Relaxed crystal structures

Fe3TaSe5 (C2), relaxed in r2SCAN+rVV10:
{"group": "C2", "cell": {"a": 6.719, "b": 11.865, "c": 20.119, "beta": 96.75}, "sites": [["Fe", "4c", 0.0751, 0, 0.2946], ["Fe", "4c", 0.0766, 0.3231, 0.2985], ["Fe", "4c", 0.0842, 0.6739, 0.2999], ["Fe", "4c", 0.2056, 0.6742, 0.627], ["Fe", "4c", 0.2061, 0.9978, 0.6228], ["Fe", "4c", 0.2131, 0.3246, 0.6286], ["Ta", "2a", 0, 0.4153, 0], ["Ta", "2a", 0, 0.9143, 0], ["Ta", "4c", 0.2494, 0.1647, 0.0001], ["Se", "4c", 0.0291, 0.2498, 0.0842], ["Se", "4c", 0.029, 0.7482, 0.0842], ["Se", "4c", 0.1445, 0.3362, 0.4221], ["Se", "4c", 0.149, 0.6602, 0.423], ["Se", "4c", 0.1497, 0.9992, 0.4162], ["Se", "4c", 0.2191, 0.4986, 0.2559], ["Se", "4c", 0.2192, 0.999, 0.916], ["Se", "4c", 0.2202, 0.499, 0.9154], ["Se", "4c", 0.2221, 0.8387, 0.2488], ["Se", "4c", 0.2266, 0.1607, 0.2498]]}

Fe3TaSe5 (Pm), relaxed in r2SCAN+rVV10:
{"group": "Pm", "cell": {"a": 11.659, "b": 3.595, "c": 18.771, "beta": 87.99}, "sites": [["Ta", "1a", 0.02, 0, 0], ["Ta", "1b", 0.2741, 0.5, -0.0057], ["Ta", "1a", 0.5135, 0, -0.0043], ["Ta", "1b", 0.7671, 0.5, 0.0007], ["Se", "1a", 0.1876, 0, 0.0829], ["Se", "1b", 0.4339, 0.5, 0.0845], ["Se", "1a", 0.6783, 0, 0.0865], ["Se", "1b", 0.9327, 0.5, 0.0892], ["Se", "1a", 0.1903, 0, 0.9082], ["Se", "1b", 0.4456, 0.5, 0.9056], ["Se", "1a", 0.6947, 0, 0.9113], ["Se", "1b", 0.9417, 0.5, 0.9135], ["Se", "1a", 0.1127, 0, 0.2613], ["Se", "1a", 0.4485, 0, 0.2579], ["Se", "1a", 0.7844, 0, 0.2603], ["Fe", "1a", -0.0518, 0, 0.34], ["Fe", "1a", 0.2822, 0, 0.3366], ["Fe", "1a", 0.6156, 0, 0.3363], ["Fe", "1b", 0.1277, 0.5, 0.3489], ["Fe", "1b", 0.4615, 0.5, 0.3457], ["Fe", "1b", 0.7947, 0.5, 0.3485], ["Se", "1b", -0.039, 0.5, 0.4276], ["Se", "1b", 0.2964, 0.5, 0.425], ["Se", "1b", 0.6265, 0.5, 0.425], ["Se", "1a", 0.1256, 0, 0.5678], ["Se", "1a", 0.4579, 0, 0.5703], ["Se", "1a", 0.7881, 0, 0.5689], ["Fe", "1a", -0.0428, 0, 0.6448], ["Fe", "1a", 0.2909, 0, 0.6477], ["Fe", "1a", 0.6236, 0, 0.6489], ["Fe", "1b", 0.1375, 0.5, 0.6557], ["Fe", "1b", 0.4696, 0.5, 0.659], ["Fe", "1b", 0.8025, 0.5, 0.6569], ["Se", "1b", -0.0291, 0.5, 0.7326], ["Se", "1b", 0.3016, 0.5, 0.7358], ["Se", "1b", 0.6375, 0.5, 0.7367]]}

Fe3TaSe5 (Pmm2), relaxed in r2SCAN+rVV10:
{"group": "Pmm2", "cell": {"a": 3.487, "b": 15.447, "c": 6.132}, "sites": [["Ta", "1a", 0, 0, 0], ["Ta", "1c", 0.5, 0, 0.4748], ["Se", "2g", 0, 0.1088, 0.3237], ["Se", "2h", 0.5, 0.1041, 0.817], ["Fe", "2g", 0, 0.2146, -0.0116], ["Se", "2g", 0, 0.292, 0.6435], ["Se", "2h", 0.5, 0.3076, 0.1632], ["Fe", "2g", 0, 0.3936, -0.0515], ["Fe", "2h", 0.5, 0.3994, 0.5424], ["Se", "1b", 0, 0.5, 0.3466], ["Se", "1d", 0.5, 0.5, 0.8508]]}

Fe3TaSe5 (P21/m), relaxed in r2SCAN+rVV10:
{"group": "P2_1/m", "cell": {"a": 17.467, "b": 3.595, "c": 7.046, "beta": 120.02}, "sites": [["Fe", "2e", 0.0521, 0.25, 0.9694], ["Fe", "2e", 0.1546, 0.75, 0.9712], ["Fe", "2e", 0.2643, 0.25, 0.9194], ["Ta", "2e", 0.3901, 0.75, 0.942], ["Se", "2e", 0.105, 0.75, 0.2427], ["Se", "2e", 0.1049, 0.25, 0.7026], ["Se", "2e", 0.3145, 0.75, 0.1869], ["Se", "2e", 0.3053, 0.25, 0.6469], ["Se", "2e", 0.4997, 0.25, 0.2173]]}

Fe3TaSe5 (P-1), relaxed in r2SCAN+rVV10:
{"group": "P-1", "cell": {"a": 3.636, "b": 6.905, "c": 15.409, "alpha": 83.8, "beta": 88.5, "gamma": 89.19}, "sites": [["Fe", "2i", 0.234, 0.2991, 0.3391], ["Fe", "2i", 0.2552, 0.5555, 0.5563], ["Fe", "2i", 0.2635, 0.0739, 0.0505], ["Ta", "2i", 0.2216, 0.8015, 0.7921], ["Se", "2i", 0.2286, 0.1213, 0.8912], ["Se", "2i", 0.2439, 0.2413, 0.4983], ["Se", "2i", 0.2609, 0.9868, 0.2931], ["Se", "2i", 0.2628, 0.381, 0.1028], ["Se", "2i", 0.273, 0.4879, 0.7132]]}

Fe3TaSe5 (Pc), relaxed in r2SCAN+rVV10:
{"group": "Pn", "cell": {"a": 8.625, "b": 5.764, "c": 8.571, "beta": 90.73}, "sites": [["Ta", "2a", 0.3, 0.0123, 0.9], ["Fe", "2a", 0.0996, -0.0253, 0.2913], ["Fe", "2a", 0.7055, 0.022, 0.0789], ["Fe", "2a", 0.9087, 0.0053, 0.711], ["Se", "2a", 0.21, 0.2615, 0.1125], ["Se", "2a", 0.8918, 0.7433, 0.188], ["Se", "2a", 0.8016, 0.2728, 0.8826], ["Se", "2a", 0.1122, 0.736, 0.7902], ["Se", "2a", 0.5033, 0.7445, -0.002]]}

Fe3TaSe5 (C2/m), relaxed in r2SCAN+rVV10:
{"group": "C2/m", "cell": {"a": 31.763, "b": 3.544, "c": 6.033, "beta": 90.01}, "sites": [["Fe", "2a", 0, 0, 0], ["Fe", "4i", 0.3997, 0, 0.0011], ["Ta", "4i", 0.2097, 0, -0.0032], ["Fe", "2c", 0, 0, 0.5], ["Fe", "4i", 0.393, 0, 0.5035], ["Se", "4i", 0.0683, 0, 0.2599], ["Se", "4i", 0.268, 0, 0.2868], ["Se", "4i", 0.4653, 0, 0.2518], ["Se", "4i", 0.669, 0, 0.2352], ["Se", "4i", 0.8636, 0, 0.2441]]}

FeSe (P63/mmc), relaxed in r2SCAN+rVV10:
{"group": "P6_3/mmc", "cell": {"a": 3.666, "c": 6.033}, "sites": [["Fe", "2a", 0, 0, 0], ["Se", "2c", "1/3", "2/3", 0.25]]}

Fe3TaSe5 (P21/m), relaxed in r2SCAN+rVV10:
{"group": "P2_1/m", "cell": {"a": 34.928, "b": 3.599, "c": 7.044, "beta": 120.02}, "sites": [["Fe", "2e", 0.0262, 0.25, 0.9711], ["Fe", "2e", 0.0776, 0.75, 0.9742], ["Fe", "2e", 0.1299, 0.25, 0.915], ["Fe", "2e", 0.1813, 0.75, 0.9174], ["Fe", "2e", 0.2362, 0.25, 0.8656], ["Fe", "2e", 0.4719, 0.75, 0.0256], ["Ta", "2e", 0.2992, 0.75, 0.8876], ["Ta", "2e", 0.4092, 0.25, 0.0037], ["Se", "2e", 0.0524, 0.75, 0.244], ["Se", "2e", 0.0514, 0.25, 0.7011], ["Se", "2e", 0.1562, 0.75, 0.1881], ["Se", "2e", 0.1564, 0.25, 0.6488], ["Se", "2e", 0.2612, 0.75, 0.1328], ["Se", "2e", 0.2566, 0.25, 0.5926], ["Se", "2e", 0.3538, 0.25, 0.1626], ["Se", "2e", 0.3541, 0.75, 0.7283], ["Se", "2e", 0.4513, 0.75, 0.2983], ["Se", "2e", 0.4471, 0.25, 0.7604]]}

Fe3TaSe5 (P21), relaxed in r2SCAN+rVV10:
{"group": "P2_1", "cell": {"a": 3.631, "b": 17.51, "c": 6.642, "beta": 105.51}, "sites": [["Fe", "2a", 0.0131, 0, 0.4827], ["Fe", "2a", 0.4617, 0.1106, 0.4547], ["Fe", "2a", 0.474, 0.3862, 0.533], ["Ta", "2a", 0.0276, 0.764, 0.5061], ["Se", "2a", 0.0711, 0.1156, 0.6955], ["Se", "2a", 0.1541, 0.8904, 0.7168], ["Se", "2a", 0.3261, 0.2142, 0.223], ["Se", "2a", 0.3933, 0.9967, 0.2382], ["Se", "2a", 0.3948, 0.7856, 0.2253]]}

Fe3TaSe5 (P-1), relaxed in r2SCAN+rVV10:
{"group": "P-1", "cell": {"a": 17.573, "b": 7.304, "c": 6.894, "alpha": 88.74, "beta": 119.14, "gamma": 90.86}, "sites": [["Fe", "2i", 0.0503, 0.1225, 0.9695], ["Fe", "2i", 0.0496, 0.6209, 0.9642], ["Fe", "2i", 0.1634, 0.3613, 0.9635], ["Fe", "2i", 0.1561, 0.8649, 0.9495], ["Fe", "2i", 0.262, 0.1426, 0.9349], ["Fe", "2i", 0.2648, 0.6041, 0.9195], ["Ta", "2i", 0.3876, 0.3656, 0.9478], ["Ta", "2i", 0.4001, 0.8461, 0.9555], ["Se", "2i", 0.1081, 0.3699, 0.2275], ["Se", "2i", 0.1072, 0.868, 0.2243], ["Se", "2i", 0.1007, 0.1139, 0.6993], ["Se", "2i", 0.1045, 0.6125, 0.7024], ["Se", "2i", 0.3243, 0.3714, 0.2161], ["Se", "2i", 0.3121, 0.8641, 0.1722], ["Se", "2i", 0.308, 0.1208, 0.6623], ["Se", "2i", 0.3092, 0.6239, 0.6476], ["Se", "2i", 0.4984, 0.1185, 0.2237], ["Se", "2i", 0.5024, 0.6178, 0.2269]]}

Fe3TaSe5 (P-1), relaxed in r2SCAN+rVV10:
{"group": "P-1", "cell": {"a": 6.921, "b": 7.257, "c": 30.892, "alpha": 90.71, "beta": 95.39, "gamma": 90.73}, "sites": [["Fe", "2i", 0.0134, 0.3927, 0.3695], ["Fe", "2i", 0.0164, 0.8926, 0.3696], ["Fe", "2i", 0.1103, 0.624, 0.0283], ["Fe", "2i", 0.1108, 0.124, 0.0283], ["Fe", "2i", 0.1466, 0.8468, 0.6866], ["Fe", "2i", 0.1481, 0.3476, 0.6875], ["Fe", "2i", 0.2282, 0.1358, 0.4189], ["Fe", "2i", 0.228, 0.6351, 0.4185], ["Fe", "2i", 0.3495, 0.0978, 0.7406], ["Fe", "2i", 0.3518, 0.5977, 0.7393], ["Fe", "2i", 0.3916, 0.379, 0.4759], ["Fe", "2i", 0.3924, 0.8785, 0.4757], ["Ta", "2i", 0.2719, 0.3806, 0.0902], ["Ta", "2i", 0.2722, 0.8803, 0.0905], ["Ta", "2i", 0.4834, 0.1494, 0.1972], ["Ta", "2i", 0.4833, 0.6422, 0.1992], ["Se", "2i", 0.0523, 0.3847, 0.4483], ["Se", "2i", 0.0532, 0.8844, 0.4483], ["Se", "2i", 0.0806, 0.1246, 0.9473], ["Se", "2i", 0.0811, 0.6246, 0.9475], ["Se", "2i", 0.1572, 0.134, 0.1446], ["Se", "2i", 0.1585, 0.3464, 0.7657], ["Se", "2i", 0.159, 0.6332, 0.1447], ["Se", "2i", 0.1586, 0.8411, 0.7651], ["Se", "2i", 0.1914, 0.6429, 0.3402], ["Se", "2i", 0.1935, 0.1434, 0.3406], ["Se", "2i", 0.3104, 0.3885, 0.2409], ["Se", "2i", 0.3125, 0.8907, 0.2408], ["Se", "2i", 0.3211, 0.0973, 0.6586], ["Se", "2i", 0.3256, 0.5975, 0.6591], ["Se", "2i", 0.4006, 0.6103, 0.856], ["Se", "2i", 0.4016, 0.1126, 0.8551], ["Se", "2i", 0.4328, 0.3708, 0.5544], ["Se", "2i", 0.4328, 0.8702, 0.5542], ["Se", "2i", 0.4484, 0.6321, 0.0491], ["Se", "2i", 0.4488, 0.1315, 0.0493]]}
